Relaxed structures: Fm-3m Al(100) on P42/n Hf3Ge(100)

8 cells of Al(100) on 1 of Hf3Ge(100), with [011] along [001]; the film is strained by −3.2% and −4.1% in the plane and +4.2% along its normal. The learned potential PET-MAD placed the film on the substrate, for up to three pairs of terminations. DFT then relaxed up to 6 Å on each side of the interface, with the rest of the substrate held and the rest of the film rigid, and the same atoms of each slab alone.

The interface (Al48Ge12Hf36), relaxed in r2SCAN+rVV10:
96
Lattice="5.3936 0 0 0 10.8875 0 0 0 43.2" pbc="T T F"
Ge 1.305 7.809 7.574
Hf 3.962 7.1 7.756
Ge 1.196 3.178 8.308
Hf 3.957 3.894 8.285
Hf 2.518 9.811 8.982
Hf 5.327 0.925 9.257
Hf 1.434 5.714 9.313
Hf 5.319 8.53 9.949
Ge 4.174 5.873 10.135
Hf 2.68 1.976 10.283
Hf 0.001 3.451 11.017
Ge 3.863 10.458 11.215
Hf 2.679 7.795 11.366
Hf 1.195 10.599 11.842
Hf 2.806 4.555 12.209
Hf 0.105 6.598 12.496
Ge 1.541 2.22 12.947
Hf 4.198 1.53 13.097
Hf 4.198 9.358 13.688
Ge 1.541 8.667 13.838
Hf 0.141 4.279 14.289
Hf 2.837 6.34 14.557
Hf 1.196 0.296 14.922
Hf 2.725 3.09 15.371
Ge 3.853 0.446 15.613
Hf 0.028 7.422 15.746
Hf 2.669 8.909 16.483
Ge 4.238 4.998 16.616
Hf 5.366 2.354 16.858
Hf 1.501 5.148 17.306
Hf 5.253 9.991 17.672
Hf 2.549 1.173 17.939
Ge 1.157 7.663 18.389
Hf 3.899 6.976 18.535
Hf 3.89 3.92 19.164
Ge 1.154 3.24 19.276
Hf 2.559 9.709 19.721
Hf 5.228 0.92 19.984
Hf 1.53 5.776 20.392
Hf 5.374 8.563 20.819
Ge 4.263 5.922 21.073
Hf 2.621 1.944 21.197
Hf 0.071 3.472 21.913
Ge 3.787 10.463 22.041
Hf 2.779 7.874 22.344
Hf 1.065 10.535 22.816
Hf 2.754 4.483 22.961
Hf 0.311 6.612 23.311
Al 4.151 1.691 23.683
Al 1.495 2.106 23.931
Al 4.412 9.01 24.392
Al 0.078 4.287 24.811
Al 3.135 6.377 24.885
Al 1.698 8.731 24.967
Al 0.302 0.271 25.471
Al 2.956 3.485 25.588
Al 5.39 7.08 26.348
Al 4.261 1.812 27.242
Al 2.645 7.383 27.229
Al 4.261 9.727 27.23
Al 1.546 1.937 27.269
Al 1.509 4.843 27.333
Al 4.25 4.794 27.405
Al 1.605 9.959 27.426
Al 2.951 0.547 29.3
Al 0.229 3.299 29.312
Al 0.234 0.54 29.378
Al 2.927 3.271 29.362
Al 0.21 6.064 29.357
Al 0.245 8.681 29.361
Al 2.912 5.988 29.471
Al 2.956 8.717 29.463
Al 1.584 1.914 31.439
Al 4.281 1.914 31.439
Al 1.584 4.636 31.439
Al 4.281 4.636 31.439
Al 1.584 7.358 31.439
Al 4.281 7.358 31.439
Al 1.584 10.08 31.439
Al 4.281 10.08 31.439
Al 0.234 0.552 33.52
Al 2.93 0.552 33.52
Al 0.234 3.273 33.52
Al 2.93 3.273 33.52
Al 0.234 5.995 33.52
Al 2.93 5.995 33.52
Al 0.234 8.717 33.52
Al 2.93 8.717 33.52
Al 1.583 1.911 35.605
Al 4.279 1.911 35.605
Al 1.583 4.633 35.605
Al 4.279 4.633 35.605
Al 1.583 7.355 35.605
Al 4.279 7.355 35.605
Al 1.583 10.077 35.605
Al 4.279 10.077 35.605

The strained slab of Fm-3m Al(100) alone (Al48), relaxed in r2SCAN+rVV10:
48
Lattice="5.3936 0 0 0 10.8875 0 0 0 24" pbc="T T F"
Al 0.22 0.556 6.808
Al 2.917 0.556 6.808
Al 0.22 3.278 6.808
Al 2.917 3.278 6.808
Al 0.22 6 6.808
Al 2.917 6 6.808
Al 0.22 8.722 6.808
Al 2.917 8.722 6.808
Al 1.568 1.917 8.877
Al 4.265 1.917 8.877
Al 1.568 4.639 8.877
Al 4.265 4.639 8.877
Al 1.568 7.361 8.877
Al 4.265 7.361 8.877
Al 1.568 10.083 8.877
Al 4.265 10.083 8.877
Al 0.22 0.556 10.946
Al 2.917 0.556 10.946
Al 0.22 3.278 10.946
Al 2.917 3.278 10.946
Al 0.22 6 10.946
Al 2.917 6 10.946
Al 0.22 8.722 10.946
Al 2.917 8.722 10.946
Al 1.569 1.918 13.036
Al 4.266 1.918 13.036
Al 1.569 4.639 13.036
Al 4.266 4.639 13.036
Al 1.569 7.361 13.036
Al 4.266 7.361 13.036
Al 1.569 10.083 13.036
Al 4.266 10.083 13.036
Al 0.218 0.555 15.117
Al 2.915 0.555 15.117
Al 0.218 3.277 15.117
Al 2.915 3.277 15.117
Al 0.218 5.999 15.117
Al 2.915 5.999 15.117
Al 0.218 8.721 15.117
Al 2.915 8.721 15.117
Al 1.568 1.915 17.202
Al 4.264 1.915 17.202
Al 1.568 4.637 17.202
Al 4.264 4.637 17.202
Al 1.568 7.359 17.202
Al 4.264 7.359 17.202
Al 1.568 10.081 17.202
Al 4.264 10.081 17.202

The interface (Al48Ge12Hf36), relaxed in r2SCAN+rVV10:
96
Lattice="5.3936 0 0 0 10.8875 0 0 0 40.96" pbc="T T F"
Ge 1.298 3.268 6.596
Hf 4.063 3.782 6.64
Hf 2.415 9.888 7.382
Hf 5.357 0.936 7.56
Hf 1.453 5.753 7.827
Ge 4.181 5.944 8.262
Hf 5.335 8.517 8.263
Hf 2.7 1.974 8.604
Hf 0.02 3.471 9.331
Ge 3.873 10.473 9.528
Hf 2.657 7.845 9.648
Hf 1.197 10.62 10.158
Hf 2.802 4.592 10.487
Hf 0.134 6.589 10.713
Ge 1.564 2.249 11.269
Hf 4.22 1.553 11.422
Hf 4.198 9.358 11.996
Ge 1.541 8.667 12.145
Hf 0.141 4.279 12.597
Hf 2.837 6.34 12.865
Hf 1.196 0.296 13.23
Hf 2.725 3.09 13.678
Ge 3.853 0.446 13.92
Hf 0.028 7.422 14.053
Hf 2.669 8.909 14.79
Ge 4.238 4.998 14.923
Hf 5.366 2.354 15.165
Hf 1.501 5.148 15.614
Hf 5.253 9.991 15.979
Hf 2.556 1.165 16.247
Ge 1.156 7.664 16.698
Hf 3.892 6.974 16.848
Hf 3.859 3.888 17.435
Ge 1.136 3.226 17.588
Hf 2.67 9.701 18.024
Hf 5.18 0.932 18.308
Hf 1.501 5.742 18.704
Hf 0.057 8.576 19.136
Ge 4.217 5.878 19.339
Hf 2.589 1.914 19.514
Hf 5.34 3.449 20.176
Ge 3.928 10.471 20.347
Hf 2.791 7.822 20.584
Hf 2.688 4.641 21.461
Hf 0.29 6.601 21.486
Hf 1.324 10.424 21.456
Ge 1.439 2.178 22.064
Hf 4.125 1.529 22.251
Al 4.284 9.182 22.554
Al 5.121 4.101 22.941
Al 3.821 6.542 23.468
Al 1.623 8.427 23.462
Al 1.389 5.758 23.94
Al 0.181 0.032 24.139
Al 2.757 3.303 24.117
Al 2.816 0.022 24.156
Al 4.278 1.75 25.828
Al 2.72 7.145 25.791
Al 0.014 7.181 25.781
Al 4.316 4.604 25.945
Al 1.542 1.634 26.065
Al 1.503 9.6 26.102
Al 4.2 9.632 26.088
Al 1.575 4.45 26.202
Al 0.204 0.302 28.087
Al 2.929 0.287 28.057
Al 0.18 3.017 28.067
Al 2.927 3.005 28.116
Al 2.923 5.754 28.139
Al 0.204 5.768 28.157
Al 0.206 8.44 28.196
Al 2.902 8.433 28.171
Al 1.561 1.651 30.185
Al 4.258 1.651 30.185
Al 1.561 4.373 30.185
Al 4.258 4.373 30.185
Al 1.561 7.095 30.185
Al 4.258 7.095 30.185
Al 1.561 9.816 30.185
Al 4.258 9.816 30.185
Al 0.21 0.288 32.266
Al 2.907 0.288 32.266
Al 0.21 3.01 32.266
Al 2.907 3.01 32.266
Al 0.21 5.732 32.266
Al 2.907 5.732 32.266
Al 0.21 8.454 32.266
Al 2.907 8.454 32.266
Al 1.56 1.648 34.351
Al 4.256 1.648 34.351
Al 1.56 4.37 34.351
Al 4.256 4.37 34.351
Al 1.56 7.092 34.351
Al 4.256 7.092 34.351
Al 1.56 9.814 34.351
Al 4.256 9.814 34.351

The interface (Al48Ge12Hf36), relaxed in r2SCAN+rVV10:
96
Lattice="5.3936 0 0 0 10.8875 0 0 0 40.96" pbc="T T F"
Hf 2.391 10.014 6.751
Hf 5.332 0.813 6.954
Hf 1.547 5.609 7.298
Hf 5.363 8.48 7.623
Ge 4.263 5.857 7.657
Hf 2.623 2.03 7.942
Hf 5.381 3.455 8.656
Ge 3.866 10.462 8.905
Hf 2.681 7.823 8.974
Hf 1.193 10.6 9.528
Hf 2.794 4.581 9.901
Hf 0.196 6.586 10.094
Ge 1.535 2.238 10.625
Hf 4.197 1.553 10.764
Hf 4.195 9.337 11.378
Ge 1.544 8.655 11.506
Hf 0.141 4.279 11.964
Hf 2.837 6.34 12.232
Hf 1.196 0.296 12.597
Hf 2.725 3.09 13.046
Ge 3.853 0.446 13.288
Hf 0.028 7.422 13.421
Hf 2.669 8.909 14.158
Ge 4.238 4.998 14.291
Hf 5.366 2.354 14.533
Hf 1.501 5.148 14.982
Hf 5.253 9.991 15.347
Hf 2.556 1.165 15.615
Ge 1.156 7.664 16.066
Hf 3.892 6.974 16.215
Hf 3.892 3.914 16.807
Ge 1.16 3.24 16.97
Hf 2.571 9.73 17.37
Hf 5.217 0.955 17.657
Hf 1.487 5.727 18.087
Hf 5.389 8.561 18.477
Ge 4.219 5.889 18.734
Hf 2.661 2.045 18.925
Hf 5.376 3.483 19.653
Ge 3.89 10.498 19.677
Hf 2.713 7.871 19.802
Hf 1.222 10.682 20.434
Hf 2.757 4.638 20.812
Hf 0.214 6.455 21.029
Ge 1.467 2.246 21.555
Hf 4.141 1.463 21.683
Hf 4.262 9.188 22.013
Ge 1.576 8.681 22.15
Al 4.233 5.136 23.278
Al 1.516 5.218 23.445
Al 0.256 10.82 23.744
Al 2.827 2.797 23.803
Al 0.119 2.703 23.896
Al 0.17 7.571 23.943
Al 2.908 10.857 23.855
Al 2.937 7.63 23.995
Al 1.533 1.185 25.848
Al 4.267 9.33 25.767
Al 4.236 1.18 25.933
Al 1.513 3.897 25.913
Al 4.204 3.897 25.938
Al 1.557 9.288 25.876
Al 1.545 6.531 25.977
Al 4.248 6.544 26.041
Al 0.194 2.511 28.009
Al 2.881 2.494 27.989
Al 0.195 5.216 28.036
Al 2.876 5.21 28.029
Al 0.189 7.97 27.992
Al 2.891 7.96 27.997
Al 0.19 10.679 27.951
Al 2.892 10.659 27.962
Al 1.539 1.146 30.058
Al 4.236 1.146 30.058
Al 1.539 3.868 30.058
Al 4.236 3.868 30.058
Al 1.539 6.59 30.058
Al 4.236 6.59 30.058
Al 1.539 9.311 30.058
Al 4.236 9.311 30.058
Al 0.188 2.505 32.139
Al 2.885 2.505 32.139
Al 0.188 5.227 32.139
Al 2.885 5.227 32.139
Al 0.188 7.949 32.139
Al 2.885 7.949 32.139
Al 0.188 10.671 32.139
Al 2.885 10.671 32.139
Al 1.538 1.143 34.224
Al 4.234 1.143 34.224
Al 1.538 3.865 34.224
Al 4.234 3.865 34.224
Al 1.538 6.587 34.224
Al 4.234 6.587 34.224
Al 1.538 9.309 34.224
Al 4.234 9.309 34.224
